Relaxed structures from a DFT study of an adlayer of CH3O on Ru/Si-terminated CsCl-type RuSi(110)

They can include metastable forms and reference structures, such as a clean host or a free molecule. Learned potentials proposed many of the starting structures, and made any amorphous part.

A slab (CH3ORu32Si32), relaxed in rev-vdW-DF2 with the first 32 atoms held:
69
Lattice="10.1525 0 0 -3.3842 9.5719 0 0 0 25" pbc="T T F"
Ru 0.846 1.196 6
Si 3.384 1.196 6
Ru 5.922 1.196 6
Si 8.46 1.196 6
Si 0 3.59 6
Ru 2.538 3.59 6
Si 5.076 3.59 6
Ru 7.614 3.59 6
Ru -0.846 5.982 6
Si 1.692 5.982 6
Ru 4.23 5.982 6
Si 6.768 5.982 6
Si -1.692 8.375 6
Ru 0.846 8.375 6
Si 3.384 8.375 6
Ru 5.922 8.375 6
Si 0 0 8.072
Ru 2.538 0 8.072
Si 5.076 0 8.072
Ru 7.614 0 8.072
Ru -0.846 2.393 8.072
Si 1.692 2.393 8.072
Ru 4.23 2.393 8.072
Si 6.768 2.393 8.072
Si -1.692 4.786 8.072
Ru 0.846 4.786 8.072
Si 3.384 4.786 8.072
Ru 5.922 4.786 8.072
Ru -2.538 7.179 8.072
Si 0 7.179 8.072
Ru 2.538 7.179 8.072
Si 5.076 7.179 8.072
Ru 0.846 1.213 10.14
Ru 5.938 1.183 10.086
Ru 2.523 3.584 10.14
Ru 7.602 3.588 10.078
Ru -0.849 5.994 10.078
Ru 4.224 5.978 10.089
Ru 0.863 8.365 10.086
Ru 5.925 8.383 10.088
Si 3.422 1.17 10.172
Si 8.454 1.202 10.204
Si -0.014 3.6 10.162
Si 5.081 3.589 10.161
Si 1.685 5.987 10.204
Si 6.761 5.987 10.179
Si -1.69 8.371 10.162
Si 3.387 8.374 10.176
Ru 4.299 2.401 12.122
Ru 9.235 2.486 12.123
Ru 0.735 4.822 12.123
Ru 5.907 4.776 12.122
Ru -2.534 7.197 12.122
Ru 2.569 7.18 12.134
Ru -0.831 9.504 12.122
Ru 4.24 9.543 12.134
Si 10.134 0.005 12.242
Si 1.914 2.236 12.231
Si 3.373 4.801 12.243
Si 8.382 4.842 12.215
Si 5.074 0.002 12.274
Si 6.809 2.388 12.308
Si 0.018 7.143 12.309
Si 5.095 7.165 12.253
O 0.933 2.928 13.51
C 1.163 2.749 14.93
H 1.115 1.677 15.17
H 2.155 3.151 15.186
H 0.373 3.3 15.453

A slab (CH3ORu32Si32), relaxed in rev-vdW-DF2 with the first 32 atoms held:
69
Lattice="10.1525 0 0 -3.3842 9.5719 0 0 0 25" pbc="T T F"
Ru 0.846 1.196 6
Si 3.384 1.196 6
Ru 5.922 1.196 6
Si 8.46 1.196 6
Si 0 3.59 6
Ru 2.538 3.59 6
Si 5.076 3.59 6
Ru 7.614 3.59 6
Ru -0.846 5.982 6
Si 1.692 5.982 6
Ru 4.23 5.982 6
Si 6.768 5.982 6
Si -1.692 8.375 6
Ru 0.846 8.375 6
Si 3.384 8.375 6
Ru 5.922 8.375 6
Si 0 0 8.072
Ru 2.538 0 8.072
Si 5.076 0 8.072
Ru 7.614 0 8.072
Ru -0.846 2.393 8.072
Si 1.692 2.393 8.072
Ru 4.23 2.393 8.072
Si 6.768 2.393 8.072
Si -1.692 4.786 8.072
Ru 0.846 4.786 8.072
Si 3.384 4.786 8.072
Ru 5.922 4.786 8.072
Ru -2.538 7.179 8.072
Si 0 7.179 8.072
Ru 2.538 7.179 8.072
Si 5.076 7.179 8.072
Ru 5.94 1.224 10.043
Ru 0.826 8.349 10.043
Ru 0.848 1.197 10.088
Ru 2.537 3.587 10.088
Ru 7.621 3.597 10.093
Ru -0.852 5.973 10.093
Ru 4.232 5.983 10.087
Ru 5.921 8.373 10.087
Si 3.417 1.173 10.202
Si 8.458 1.196 10.18
Si -0.004 3.592 10.188
Si 5.076 3.586 10.181
Si 1.692 5.985 10.18
Si 6.773 5.979 10.185
Si -1.689 8.377 10.18
Si 3.351 8.399 10.204
Ru 7.595 0.007 12.128
Ru 4.24 2.377 12.131
Ru 9.303 2.385 12.127
Ru 0.853 4.794 12.127
Ru 5.918 4.779 12.126
Ru -2.533 7.187 12.126
Ru 2.526 7.196 12.129
Ru -0.827 9.569 12.131
Si 1.683 2.4 12.242
Si 5.083 7.175 12.241
Si 6.729 2.337 12.271
Si -1.691 4.786 12.251
Si 3.385 4.791 12.266
Si 0.041 7.236 12.273
Si 6.764 9.57 12.266
Si 5.061 0.009 12.932
O 4.963 0.085 14.594
H 2.514 7.953 15.374
H 3.518 9.438 15.355
C 2.496 9.049 15.505
H 2.162 9.289 16.523

A slab (CH3ORu32Si32), relaxed in rev-vdW-DF2 with the first 32 atoms held:
69
Lattice="10.1525 0 0 -3.3842 9.5719 0 0 0 25" pbc="T T F"
Ru 0.846 1.196 6
Si 3.384 1.196 6
Ru 5.922 1.196 6
Si 8.46 1.196 6
Si 0 3.59 6
Ru 2.538 3.59 6
Si 5.076 3.59 6
Ru 7.614 3.59 6
Ru -0.846 5.982 6
Si 1.692 5.982 6
Ru 4.23 5.982 6
Si 6.768 5.982 6
Si -1.692 8.375 6
Ru 0.846 8.375 6
Si 3.384 8.375 6
Ru 5.922 8.375 6
Si 0 0 8.072
Ru 2.538 0 8.072
Si 5.076 0 8.072
Ru 7.614 0 8.072
Ru -0.846 2.393 8.072
Si 1.692 2.393 8.072
Ru 4.23 2.393 8.072
Si 6.768 2.393 8.072
Si -1.692 4.786 8.072
Ru 0.846 4.786 8.072
Si 3.384 4.786 8.072
Ru 5.922 4.786 8.072
Ru -2.538 7.179 8.072
Si 0 7.179 8.072
Ru 2.538 7.179 8.072
Si 5.076 7.179 8.072
Ru 0.829 1.204 10.091
Ru 5.925 1.2 10.101
Ru 2.561 3.602 10.056
Ru 7.635 3.572 10.104
Ru -0.849 5.982 10.081
Ru 4.236 5.996 10.085
Ru 0.845 8.384 10.083
Ru 5.925 8.377 10.095
Si 3.37 1.21 10.194
Si 8.462 1.203 10.212
Si 0.019 3.577 10.186
Si 5.072 3.584 10.178
Si 1.701 5.991 10.162
Si 6.763 5.977 10.18
Si -1.693 8.372 10.175
Si 3.386 8.379 10.18
Ru 2.511 0.002 12.12
Ru 4.213 2.396 12.147
Ru 0.881 4.8 12.087
Ru 5.902 4.77 12.118
Ru 2.531 7.19 12.119
Ru 7.619 7.154 12.126
Ru 4.231 9.553 12.137
Ru -0.849 2.45 12.168
Si 8.446 4.796 12.229
Si 6.749 9.531 12.199
Si 6.768 2.383 12.277
Si 3.367 4.774 12.282
Si 5.058 7.147 12.274
Si -0.007 7.181 12.277
Si 1.67 9.569 12.265
Si 1.728 2.393 12.577
O 0.772 2.172 14.016
H 0.719 4.101 14.867
C 0.782 3.041 15.166
H 1.71 2.875 15.733
H -0.087 2.782 15.785

A slab (CH3ORu32Si32), relaxed in rev-vdW-DF2 with the first 32 atoms held:
69
Lattice="10.1525 0 0 -3.3842 9.5719 0 0 0 25" pbc="T T F"
Ru 0.846 1.196 6
Si 3.384 1.196 6
Ru 5.922 1.196 6
Si 8.46 1.196 6
Si 0 3.59 6
Ru 2.538 3.59 6
Si 5.076 3.59 6
Ru 7.614 3.59 6
Ru -0.846 5.982 6
Si 1.692 5.982 6
Ru 4.23 5.982 6
Si 6.768 5.982 6
Si -1.692 8.375 6
Ru 0.846 8.375 6
Si 3.384 8.375 6
Ru 5.922 8.375 6
Si 0 0 8.072
Ru 2.538 0 8.072
Si 5.076 0 8.072
Ru 7.614 0 8.072
Ru -0.846 2.393 8.072
Si 1.692 2.393 8.072
Ru 4.23 2.393 8.072
Si 6.768 2.393 8.072
Si -1.692 4.786 8.072
Ru 0.846 4.786 8.072
Si 3.384 4.786 8.072
Ru 5.922 4.786 8.072
Ru -2.538 7.179 8.072
Si 0 7.179 8.072
Ru 2.538 7.179 8.072
Si 5.076 7.179 8.072
Ru 0.861 1.202 10.14
Ru 5.935 1.198 10.078
Ru 2.538 3.573 10.14
Ru 7.598 3.602 10.086
Ru -0.864 5.993 10.086
Ru 4.228 5.975 10.089
Ru 0.849 8.363 10.078
Ru 5.929 8.381 10.089
Si 3.398 1.187 10.162
Si 8.456 1.197 10.162
Si -0.038 3.617 10.173
Si 5.083 3.585 10.204
Si 1.69 5.987 10.161
Si 6.766 5.984 10.176
Si -1.685 8.371 10.204
Si 3.391 8.371 10.179
Ru 7.63 0.01 12.122
Ru 4.301 2.3 12.123
Ru 9.238 2.385 12.122
Ru 5.913 4.815 12.134
Ru 0.831 4.854 12.122
Ru 2.533 7.161 12.122
Ru 7.584 7.178 12.134
Ru -0.735 9.536 12.123
Si 1.47 2.55 12.231
Si 3.402 4.781 12.242
Si 1.771 9.517 12.215
Si -3.373 9.557 12.243
Si 6.728 2.398 12.308
Si -1.69 4.784 12.274
Si -0.018 7.215 12.309
Si 5.057 7.193 12.252
O 2.454 1.861 13.51
C 2.223 2.038 14.93
H 1.239 1.62 15.189
H 2.255 3.112 15.168
H 3.023 1.501 15.452

A slab (CH3ORu32Si32), relaxed in rev-vdW-DF2 with the first 32 atoms held:
69
Lattice="10.1525 0 0 -3.3842 9.5719 0 0 0 25" pbc="T T F"
Ru 0.846 1.196 6
Si 3.384 1.196 6
Ru 5.922 1.196 6
Si 8.46 1.196 6
Si 0 3.59 6
Ru 2.538 3.59 6
Si 5.076 3.59 6
Ru 7.614 3.59 6
Ru -0.846 5.982 6
Si 1.692 5.982 6
Ru 4.23 5.982 6
Si 6.768 5.982 6
Si -1.692 8.375 6
Ru 0.846 8.375 6
Si 3.384 8.375 6
Ru 5.922 8.375 6
Si 0 0 8.072
Ru 2.538 0 8.072
Si 5.076 0 8.072
Ru 7.614 0 8.072
Ru -0.846 2.393 8.072
Si 1.692 2.393 8.072
Ru 4.23 2.393 8.072
Si 6.768 2.393 8.072
Si -1.692 4.786 8.072
Ru 0.846 4.786 8.072
Si 3.384 4.786 8.072
Ru 5.922 4.786 8.072
Ru -2.538 7.179 8.072
Si 0 7.179 8.072
Ru 2.538 7.179 8.072
Si 5.076 7.179 8.072
Ru 5.94 1.224 10.043
Ru 0.826 8.349 10.043
Ru 0.848 1.198 10.088
Ru 2.537 3.587 10.088
Ru 7.621 3.598 10.093
Ru -0.852 5.973 10.093
Ru 4.232 5.983 10.087
Ru 5.922 8.373 10.087
Si 3.417 1.173 10.202
Si 8.458 1.195 10.18
Si -0.004 3.592 10.188
Si 5.076 3.586 10.181
Si 1.692 5.985 10.18
Si 6.773 5.979 10.185
Si -1.689 8.377 10.18
Si 3.351 8.399 10.204
Ru 7.595 0.006 12.128
Ru 4.24 2.376 12.131
Ru 9.302 2.384 12.127
Ru 0.853 4.793 12.127
Ru 5.917 4.779 12.126
Ru -2.533 7.186 12.126
Ru 2.526 7.196 12.128
Ru -0.828 9.569 12.131
Si 1.682 2.4 12.242
Si 5.083 7.174 12.241
Si 6.728 2.336 12.272
Si -1.692 4.786 12.251
Si 3.385 4.79 12.266
Si 0.04 7.235 12.272
Si 6.764 9.57 12.266
Si 5.062 0.01 12.932
O 4.961 0.079 14.594
H 2.474 7.911 15.34
H 3.497 9.382 15.385
C 2.467 9.002 15.504
H 2.116 9.216 16.522

A slab (C2H6O2Ru32Si32), relaxed in rev-vdW-DF2 with the first 32 atoms held:
74
Lattice="10.1525 0 0 -3.3842 9.5719 0 0 0 25" pbc="T T F"
Ru 0.846 1.196 6
Si 3.384 1.196 6
Ru 5.922 1.196 6
Si 8.46 1.196 6
Si 0 3.59 6
Ru 2.538 3.59 6
Si 5.076 3.59 6
Ru 7.614 3.59 6
Ru -0.846 5.982 6
Si 1.692 5.982 6
Ru 4.23 5.982 6
Si 6.768 5.982 6
Si -1.692 8.375 6
Ru 0.846 8.375 6
Si 3.384 8.375 6
Ru 5.922 8.375 6
Si 0 0 8.072
Ru 2.538 0 8.072
Si 5.076 0 8.072
Ru 7.614 0 8.072
Ru -0.846 2.393 8.072
Si 1.692 2.393 8.072
Ru 4.23 2.393 8.072
Si 6.768 2.393 8.072
Si -1.692 4.786 8.072
Ru 0.846 4.786 8.072
Si 3.384 4.786 8.072
Ru 5.922 4.786 8.072
Ru -2.538 7.179 8.072
Si 0 7.179 8.072
Ru 2.538 7.179 8.072
Si 5.076 7.179 8.072
Ru 0.874 1.193 10.13
Ru 5.934 1.208 10.078
Si 8.457 1.192 10.143
Ru 2.55 3.564 10.13
Ru 7.602 3.615 10.13
Ru -0.874 5.986 10.131
Si 1.695 5.987 10.143
Ru 4.218 5.971 10.078
Ru 0.839 8.36 10.078
Ru 5.93 8.391 10.078
Si 3.399 1.186 10.159
Si 0 3.59 10.161
Si 5.076 3.59 10.228
Si 6.754 5.993 10.159
Si -1.692 8.376 10.228
Si 3.384 8.376 10.172
Ru 7.629 0.021 12.114
Ru 4.3 2.284 12.132
Ru 9.258 2.325 12.119
Ru 0.894 4.855 12.119
Ru 5.851 4.895 12.132
Ru 2.523 7.158 12.114
Ru 7.488 7.209 12.132
Ru -0.72 9.542 12.132
Si 1.497 2.531 12.234
Si -1.497 4.649 12.235
Si 4.989 7.241 12.199
Si 1.779 9.511 12.199
Si 6.729 2.4 12.277
Si 3.423 4.779 12.276
Si -0.02 7.214 12.276
Si -3.364 9.538 12.276
O 2.452 1.856 13.546
O 7.7 5.325 13.546
C 2.189 2.04 14.954
C 7.962 5.143 14.955
H 1.191 1.64 15.192
H 2.23 3.114 15.193
H 7.929 4.069 15.193
H -1.197 5.551 15.195
H 2.967 1.492 15.501
H 7.179 5.685 15.499

A slab (C2H6O2Ru32Si32), relaxed in rev-vdW-DF2 with the first 32 atoms held:
74
Lattice="10.1525 0 0 -3.3842 9.5719 0 0 0 25" pbc="T T F"
Ru 0.846 1.196 6
Si 3.384 1.196 6
Ru 5.922 1.196 6
Si 8.46 1.196 6
Si 0 3.59 6
Ru 2.538 3.59 6
Si 5.076 3.59 6
Ru 7.614 3.59 6
Ru -0.846 5.982 6
Si 1.692 5.982 6
Ru 4.23 5.982 6
Si 6.768 5.982 6
Si -1.692 8.375 6
Ru 0.846 8.375 6
Si 3.384 8.375 6
Ru 5.922 8.375 6
Si 0 0 8.072
Ru 2.538 0 8.072
Si 5.076 0 8.072
Ru 7.614 0 8.072
Ru -0.846 2.393 8.072
Si 1.692 2.393 8.072
Ru 4.23 2.393 8.072
Si 6.768 2.393 8.072
Si -1.692 4.786 8.072
Ru 0.846 4.786 8.072
Si 3.384 4.786 8.072
Ru 5.922 4.786 8.072
Ru -2.538 7.179 8.072
Si 0 7.179 8.072
Ru 2.538 7.179 8.072
Si 5.076 7.179 8.072
Ru 5.908 1.159 10.033
Ru 7.645 3.616 10.033
Ru 0.853 1.198 10.086
Ru 2.553 3.599 10.141
Ru -0.858 6.007 10.086
Ru 4.226 5.965 10.141
Ru 0.819 8.379 10.086
Ru 5.923 8.368 10.086
Si 3.393 1.196 10.204
Si 8.428 1.22 10.201
Si -0.007 3.587 10.159
Si 5.13 3.551 10.172
Si 1.648 6.014 10.174
Si 6.772 5.974 10.204
Si -1.692 8.376 10.182
Si 3.384 8.383 10.159
Ru 2.516 0.009 12.138
Ru 7.607 -0.001 12.123
Ru -0.847 2.401 12.123
Ru 4.373 2.363 12.12
Ru 5.999 4.662 12.119
Ru 0.767 4.777 12.121
Ru 7.599 7.198 12.138
Ru 2.52 7.258 12.121
Si 10.143 0.007 12.221
Si 1.704 2.389 12.246
Si 3.146 4.954 12.224
Si -0.006 7.183 12.246
Si 5.084 7.171 12.246
Si 5.115 0.095 12.284
Si 8.384 4.718 12.285
Si 6.866 2.326 12.921
O 4.144 4.249 13.477
O 6.677 2.458 14.587
C 3.948 4.388 14.909
H 2.961 3.98 15.173
H 4.003 5.455 15.172
H 7.54 0.729 15.394
H 8.592 2.18 15.389
H 4.754 3.819 15.386
C 7.554 1.826 15.52
H 7.21 2.079 16.532

A slab (C2H6O2Ru32Si32), relaxed in rev-vdW-DF2 with the first 32 atoms held:
74
Lattice="10.1525 0 0 -3.3842 9.5719 0 0 0 25" pbc="T T F"
Ru 0.846 1.196 6
Si 3.384 1.196 6
Ru 5.922 1.196 6
Si 8.46 1.196 6
Si 0 3.59 6
Ru 2.538 3.59 6
Si 5.076 3.59 6
Ru 7.614 3.59 6
Ru -0.846 5.982 6
Si 1.692 5.982 6
Ru 4.23 5.982 6
Si 6.768 5.982 6
Si -1.692 8.375 6
Ru 0.846 8.375 6
Si 3.384 8.375 6
Ru 5.922 8.375 6
Si 0 0 8.072
Ru 2.538 0 8.072
Si 5.076 0 8.072
Ru 7.614 0 8.072
Ru -0.846 2.393 8.072
Si 1.692 2.393 8.072
Ru 4.23 2.393 8.072
Si 6.768 2.393 8.072
Si -1.692 4.786 8.072
Ru 0.846 4.786 8.072
Si 3.384 4.786 8.072
Ru 5.922 4.786 8.072
Ru -2.538 7.179 8.072
Si 0 7.179 8.072
Ru 2.538 7.179 8.072
Si 5.076 7.179 8.072
Ru 0.855 1.211 10.082
Ru 5.91 1.187 10.068
Ru 2.554 3.603 10.125
Ru 7.628 3.584 10.059
Ru -0.857 5.994 10.086
Ru 0.842 8.373 10.095
Ru 5.934 8.372 10.07
Si 3.387 1.194 10.197
Si 8.475 1.198 10.152
Si -0.009 3.591 10.151
Si 5.092 3.582 10.159
Si 1.649 6.017 10.195
Ru 4.233 5.991 10.228
Si 6.792 5.978 10.206
Si -1.695 8.379 10.163
Si 3.379 8.373 10.168
Ru 7.629 0.013 12.066
Ru -0.839 2.413 12.117
Ru 4.333 2.372 12.118
Ru 6.032 4.678 12.114
Ru 0.765 4.751 12.124
Ru -2.535 7.223 12.141
Ru -0.889 9.564 12.124
Si 6.835 2.334 12.218
Si 1.682 2.356 12.237
Si 3.13 4.888 12.179
Ru 2.476 7.3 12.168
Si 10.119 0.012 12.28
Si 5.028 0.065 12.256
Si 8.432 4.81 12.331
Si 0.003 7.166 12.293
Si 5.182 7.167 12.331
O 4.047 4.193 13.5
O 4.227 6.978 13.799
H 4.376 8.865 14.727
H 2.609 3.735 14.943
C 3.638 4.12 14.886
C 4.407 7.79 14.974
H 3.696 5.121 15.329
H 4.332 3.432 15.385
H 5.379 7.553 15.437
H 3.588 7.557 15.669

A slab (C2H6O2Ru32Si32), relaxed in rev-vdW-DF2 with the first 32 atoms held:
74
Lattice="10.1525 0 0 -3.3842 9.5719 0 0 0 25" pbc="T T F"
Ru 0.846 1.196 6
Si 3.384 1.196 6
Ru 5.922 1.196 6
Si 8.46 1.196 6
Si 0 3.59 6
Ru 2.538 3.59 6
Si 5.076 3.59 6
Ru 7.614 3.59 6
Ru -0.846 5.982 6
Si 1.692 5.982 6
Ru 4.23 5.982 6
Si 6.768 5.982 6
Si -1.692 8.375 6
Ru 0.846 8.375 6
Si 3.384 8.375 6
Ru 5.922 8.375 6
Si 0 0 8.072
Ru 2.538 0 8.072
Si 5.076 0 8.072
Ru 7.614 0 8.072
Ru -0.846 2.393 8.072
Si 1.692 2.393 8.072
Ru 4.23 2.393 8.072
Si 6.768 2.393 8.072
Si -1.692 4.786 8.072
Ru 0.846 4.786 8.072
Si 3.384 4.786 8.072
Ru 5.922 4.786 8.072
Ru -2.538 7.179 8.072
Si 0 7.179 8.072
Ru 2.538 7.179 8.072
Si 5.076 7.179 8.072
Ru 0.851 1.19 10.089
Ru 5.89 1.214 10.096
Ru 2.56 3.589 10.099
Ru 7.623 3.575 10.065
Ru -0.839 5.996 10.071
Ru 4.24 6.005 10.112
Ru 0.831 8.392 10.097
Ru 5.928 8.367 10.13
Si 3.389 1.202 10.207
Si 8.456 1.194 10.161
Si 0.001 3.587 10.161
Si 5.072 3.594 10.194
Si 1.693 5.983 10.17
Si 6.784 5.986 10.15
Si -1.684 8.377 10.199
Si 3.35 8.392 10.17
Ru 2.51 0.027 12.148
Ru 7.597 0.035 12.116
Ru 9.299 2.374 12.115
Ru 0.848 4.771 12.105
Ru 6.038 4.767 12.07
Ru -2.47 7.104 12.121
Ru 2.478 7.168 12.137
Si 1.671 2.388 12.178
Ru 4.276 2.406 12.167
Si -1.63 4.727 12.223
Si 6.766 9.55 12.232
Si 5.073 0.005 12.276
Si 6.793 2.426 12.265
Si -0.034 7.159 12.297
Si 4.868 7.288 12.252
Si 3.319 4.814 12.466
O 5.857 6.643 13.552
O 3.793 4.034 13.949
H 2.023 3.361 14.866
C 5.657 6.874 14.965
C 2.976 3.855 15.118
H 4.644 6.551 15.247
H 5.783 7.946 15.178
H 6.412 6.282 15.498
H 2.756 4.836 15.57
H 3.542 3.231 15.823

A slab (C4H12O4Ru32Si32), relaxed in rev-vdW-DF2 with the first 32 atoms held:
84
Lattice="10.1525 0 0 -3.3842 9.5719 0 0 0 25" pbc="T T F"
Ru 0.846 1.196 6
Si 3.384 1.196 6
Ru 5.922 1.196 6
Si 8.46 1.196 6
Si 0 3.59 6
Ru 2.538 3.59 6
Si 5.076 3.59 6
Ru 7.614 3.59 6
Ru -0.846 5.982 6
Si 1.692 5.982 6
Ru 4.23 5.982 6
Si 6.768 5.982 6
Si -1.692 8.375 6
Ru 0.846 8.375 6
Si 3.384 8.375 6
Ru 5.922 8.375 6
Si 0 0 8.072
Ru 2.538 0 8.072
Si 5.076 0 8.072
Ru 7.614 0 8.072
Ru -0.846 2.393 8.072
Si 1.692 2.393 8.072
Ru 4.23 2.393 8.072
Si 6.768 2.393 8.072
Si -1.692 4.786 8.072
Ru 0.846 4.786 8.072
Si 3.384 4.786 8.072
Ru 5.922 4.786 8.072
Ru -2.538 7.179 8.072
Si 0 7.179 8.072
Ru 2.538 7.179 8.072
Si 5.076 7.179 8.072
Ru 0.872 1.246 10.03
Ru 5.907 8.344 10.016
Ru 5.909 1.177 10.063
Si -0.008 3.585 10.129
Ru 2.576 3.596 10.123
Ru 7.627 3.596 10.057
Ru -0.86 6.018 10.136
Ru 0.841 8.354 10.137
Si 3.386 1.194 10.217
Si 8.511 1.175 10.163
Si 5.094 3.583 10.163
Si 1.694 5.986 10.176
Ru 4.239 5.968 10.199
Si 6.776 5.994 10.229
Si -1.749 8.415 10.163
Si 3.395 8.374 10.156
Ru 2.387 0.033 12.108
Ru 7.665 0.005 12.064
Ru -0.839 2.411 12.109
Ru 4.364 2.355 12.127
Ru 0.783 4.702 12.115
Ru 6.03 4.678 12.125
Ru 7.523 7.327 12.138
Si 5.031 0.037 12.234
Si 1.641 2.304 12.248
Si 6.838 2.327 12.171
Si 3.169 4.86 12.174
Si 0.194 7.035 12.248
Ru 2.557 7.289 12.169
Si 8.436 4.816 12.279
Si 5.18 7.238 12.424
Si 10.062 0.091 12.896
O 4.04 4.157 13.528
O -0.795 7.718 13.528
O 4.172 6.946 13.858
O -3.31 9.543 14.582
H 4.087 8.826 14.798
H 2.534 3.771 14.919
C 3.59 4.083 14.897
C -0.567 7.577 14.946
C 4.189 7.756 15.045
H 9.189 1.692 15.187
H -0.608 6.51 15.214
H 0.422 7.993 15.195
H 4.218 3.337 15.402
H 3.704 5.068 15.367
H -1.366 8.138 15.447
C -0.098 1.067 15.472
H 0.799 1.712 15.478
H 5.138 7.601 15.582
H 3.338 7.446 15.671
H 9.895 0.665 16.485

A slab (C4H12O4Ru32Si32), relaxed in rev-vdW-DF2 with the first 32 atoms held:
84
Lattice="10.1525 0 0 -3.3842 9.5719 0 0 0 25" pbc="T T F"
Ru 0.846 1.196 6
Si 3.384 1.196 6
Ru 5.922 1.196 6
Si 8.46 1.196 6
Si 0 3.59 6
Ru 2.538 3.59 6
Si 5.076 3.59 6
Ru 7.614 3.59 6
Ru -0.846 5.982 6
Si 1.692 5.982 6
Ru 4.23 5.982 6
Si 6.768 5.982 6
Si -1.692 8.375 6
Ru 0.846 8.375 6
Si 3.384 8.375 6
Ru 5.922 8.375 6
Si 0 0 8.072
Ru 2.538 0 8.072
Si 5.076 0 8.072
Ru 7.614 0 8.072
Ru -0.846 2.393 8.072
Si 1.692 2.393 8.072
Ru 4.23 2.393 8.072
Si 6.768 2.393 8.072
Si -1.692 4.786 8.072
Ru 0.846 4.786 8.072
Si 3.384 4.786 8.072
Ru 5.922 4.786 8.072
Ru -2.538 7.179 8.072
Si 0 7.179 8.072
Ru 2.538 7.179 8.072
Si 5.076 7.179 8.072
Ru 5.96 1.239 10.022
Ru 0.816 8.331 10.036
Ru 5.892 8.368 10.032
Ru 0.89 1.221 10.06
Ru 2.563 3.558 10.134
Ru 7.612 3.627 10.141
Ru -0.886 5.981 10.141
Si 1.699 5.981 10.142
Ru 4.215 5.959 10.066
Si 3.437 1.157 10.176
Si 8.48 1.162 10.157
Si 0.001 3.589 10.158
Si 5.075 3.595 10.226
Si 6.756 6.006 10.164
Si 3.341 8.4 10.19
Si -1.721 8.415 10.254
Ru 7.583 0.015 12.127
Ru 4.329 2.259 12.125
Ru 9.278 2.275 12.114
Ru 0.895 4.829 12.109
Ru 5.855 4.914 12.128
Ru 2.527 7.152 12.109
Ru 7.474 7.277 12.123
Ru -0.676 9.556 12.148
Si 6.712 2.36 12.216
Si 1.483 2.472 12.246
Si -1.497 4.634 12.217
Si 0.022 7.247 12.246
Si 5.02 7.288 12.177
Si 3.426 4.755 12.252
Si 1.765 9.433 12.896
Si 6.69 9.526 12.906
O 2.527 1.887 13.533
O 7.681 5.224 13.55
O 4.996 0.025 14.568
O 10.124 0.037 14.593
C 7.875 4.825 14.926
C 2.414 2.168 14.952
H 7.867 3.726 14.997
H 2.541 3.251 15.104
H -1.91 8.224 15.08
H 6.978 0.183 15.241
H 1.425 1.839 15.299
H -1.312 5.216 15.283
H 3.219 1.604 15.44
H 6.56 7.707 15.437
C -2.902 8.569 15.425
H 7.047 5.251 15.507
H 2.83 8.152 15.467
C 2.647 9.24 15.485
H -2.811 8.964 16.448
H 2.321 9.537 16.492

A slab (C4H12O4Ru32Si32), relaxed in rev-vdW-DF2 with the first 32 atoms held:
84
Lattice="10.1525 0 0 -3.3842 9.5719 0 0 0 25" pbc="T T F"
Ru 0.846 1.196 6
Si 3.384 1.196 6
Ru 5.922 1.196 6
Si 8.46 1.196 6
Si 0 3.59 6
Ru 2.538 3.59 6
Si 5.076 3.59 6
Ru 7.614 3.59 6
Ru -0.846 5.982 6
Si 1.692 5.982 6
Ru 4.23 5.982 6
Si 6.768 5.982 6
Si -1.692 8.375 6
Ru 0.846 8.375 6
Si 3.384 8.375 6
Ru 5.922 8.375 6
Si 0 0 8.072
Ru 2.538 0 8.072
Si 5.076 0 8.072
Ru 7.614 0 8.072
Ru -0.846 2.393 8.072
Si 1.692 2.393 8.072
Ru 4.23 2.393 8.072
Si 6.768 2.393 8.072
Si -1.692 4.786 8.072
Ru 0.846 4.786 8.072
Si 3.384 4.786 8.072
Ru 5.922 4.786 8.072
Ru -2.538 7.179 8.072
Si 0 7.179 8.072
Ru 2.538 7.179 8.072
Si 5.076 7.179 8.072
Ru 5.898 1.171 10.017
Ru 7.652 3.63 10.03
Ru 0.848 1.211 10.057
Si -0.001 3.58 10.129
Ru 2.576 3.588 10.136
Ru -0.852 6.021 10.123
Ru 4.211 5.97 10.137
Ru 5.909 8.357 10.063
Si 3.392 1.208 10.229
Si 8.423 1.237 10.164
Si 5.133 3.55 10.162
Si 1.694 5.986 10.177
Si 6.766 5.983 10.216
Si -1.704 8.39 10.163
Ru 0.83 8.379 10.2
Si 3.38 8.384 10.156
Ru 7.602 0.049 12.063
Ru 2.399 0.067 12.125
Ru -0.832 2.406 12.109
Ru 4.4 2.357 12.137
Ru 0.787 4.699 12.115
Ru 6.004 4.655 12.108
Ru 7.534 7.294 12.127
Si 10.066 0.044 12.171
Si 8.394 4.709 12.248
Si 3.184 4.92 12.248
Si 0.141 7 12.175
Si 5.126 7.149 12.235
Ru 2.636 7.232 12.17
Si 1.727 2.38 12.279
Si 5.097 0.119 12.421
Si 6.884 2.338 12.897
O 4.156 4.213 13.529
O -0.812 7.591 13.526
O 1.773 8.642 13.855
O 6.715 2.457 14.582
H 3.568 9.19 14.805
C 3.939 4.372 14.947
H -0.674 6.048 14.923
C -0.734 7.148 14.897
C 2.523 8.933 15.046
H 8.664 2.012 15.217
H 2.947 3.971 15.207
H 3.995 5.442 15.202
H 8.155 3.71 15.433
H 4.735 3.807 15.448
H -1.649 7.492 15.398
H 0.155 7.586 15.367
C 7.807 2.662 15.47
H 5.443 0.208 15.574
H 2.508 8.03 15.675
H 7.466 2.433 16.491
